Relaxed structures: PbCO3

Hydrostatic pressure was applied to PbCO3. The atoms and the lattice relaxed at each pressure.

PbCO3 (Pmmn), unstable to distortion according to a learned potential, relaxed in LDA (SIESTA):
{"group": "Pmmn", "origin": 2, "cell": {"a": 4.919, "b": 5.217, "c": 4.483}, "sites": [["C", "2b", 0.25, 0.75, 0.5239], ["O", "2b", 0.25, 0.75, 0.816], ["O", "4e", 0.25, 0.5334, 0.3827], ["Pb", "2a", 0.25, 0.25, 0.8684]]}

PbCO3 (Pmmn), at 2 GPa, relaxed in r2SCAN+rVV10 (VASP):
{"group": "Pmmn", "origin": 2, "cell": {"a": 4.989, "b": 5.213, "c": 4.498}, "sites": [["C", "2b", 0.25, 0.75, 0.5196], ["O", "2b", 0.25, 0.75, 0.8092], ["O", "4e", 0.25, 0.5345, 0.38], ["Pb", "2a", 0.25, 0.25, 0.8739]]}

PbCO3 (Pmmn), at 2 GPa, relaxed in rev-vdW-DF2 (VASP):
{"group": "Pmmn", "origin": 2, "cell": {"a": 5.034, "b": 5.241, "c": 4.526}, "sites": [["C", "2b", 0.25, 0.75, 0.523], ["O", "2b", 0.25, 0.75, 0.8126], ["O", "4e", 0.25, 0.5343, 0.3839], ["Pb", "2a", 0.25, 0.25, 0.8713]]}

PbCO3 (Pmmn), at 2 GPa, relaxed in LDA (SIESTA):
{"group": "Pmmn", "origin": 2, "cell": {"a": 4.855, "b": 5.194, "c": 4.457}, "sites": [["C", "2b", 0.25, 0.75, 0.5218], ["O", "2b", 0.25, 0.75, 0.8153], ["O", "4e", 0.25, 0.5326, 0.3801], ["Pb", "2a", 0.25, 0.25, 0.8726]]}

PbCO3 (Pmmn), at 4 GPa, relaxed in r2SCAN+rVV10 (VASP):
{"group": "Pmmn", "origin": 2, "cell": {"a": 4.919, "b": 5.194, "c": 4.474}, "sites": [["C", "2b", 0.25, 0.75, 0.5177], ["O", "2b", 0.25, 0.75, 0.8087], ["O", "4e", 0.25, 0.5339, 0.3775], ["Pb", "2a", 0.25, 0.25, 0.8789]]}

PbCO3 (Pmmn), at 4 GPa, relaxed in rev-vdW-DF2 (VASP):
{"group": "Pmmn", "origin": 2, "cell": {"a": 4.954, "b": 5.219, "c": 4.497}, "sites": [["C", "2b", 0.25, 0.75, 0.5205], ["O", "2b", 0.25, 0.75, 0.8118], ["O", "4e", 0.25, 0.5337, 0.3807], ["Pb", "2a", 0.25, 0.25, 0.877]]}

PbCO3 (Pmmn), at 4 GPa, relaxed in LDA (SIESTA):
{"group": "Pmmn", "origin": 2, "cell": {"a": 4.798, "b": 5.173, "c": 4.435}, "sites": [["C", "2b", 0.25, 0.75, 0.5203], ["O", "2b", 0.25, 0.75, 0.8151], ["O", "4e", 0.25, 0.532, 0.3781], ["Pb", "2a", 0.25, 0.25, 0.876]]}

PbCO3 (Pmmn), at 8 GPa, relaxed in r2SCAN+rVV10 (VASP):
{"group": "Pmmn", "origin": 2, "cell": {"a": 4.81, "b": 5.158, "c": 4.436}, "sites": [["C", "2b", 0.25, 0.75, 0.5158], ["O", "2b", 0.25, 0.75, 0.8087], ["O", "4e", 0.25, 0.5329, 0.3744], ["Pb", "2a", 0.25, 0.25, 0.8843]]}

PbCO3 (Pmmn), at 8 GPa, relaxed in rev-vdW-DF2 (VASP):
{"group": "Pmmn", "origin": 2, "cell": {"a": 4.834, "b": 5.178, "c": 4.455}, "sites": [["C", "2b", 0.25, 0.75, 0.5178], ["O", "2b", 0.25, 0.75, 0.8112], ["O", "4e", 0.25, 0.5325, 0.3767], ["Pb", "2a", 0.25, 0.25, 0.8828]]}

PbCO3 (Pmmn), at 8 GPa, relaxed in LDA (SIESTA):
{"group": "Pmmn", "origin": 2, "cell": {"a": 4.709, "b": 5.135, "c": 4.4}, "sites": [["C", "2b", 0.25, 0.75, 0.5184], ["O", "2b", 0.25, 0.75, 0.8149], ["O", "4e", 0.25, 0.5308, 0.3752], ["Pb", "2a", 0.25, 0.25, 0.8796]]}
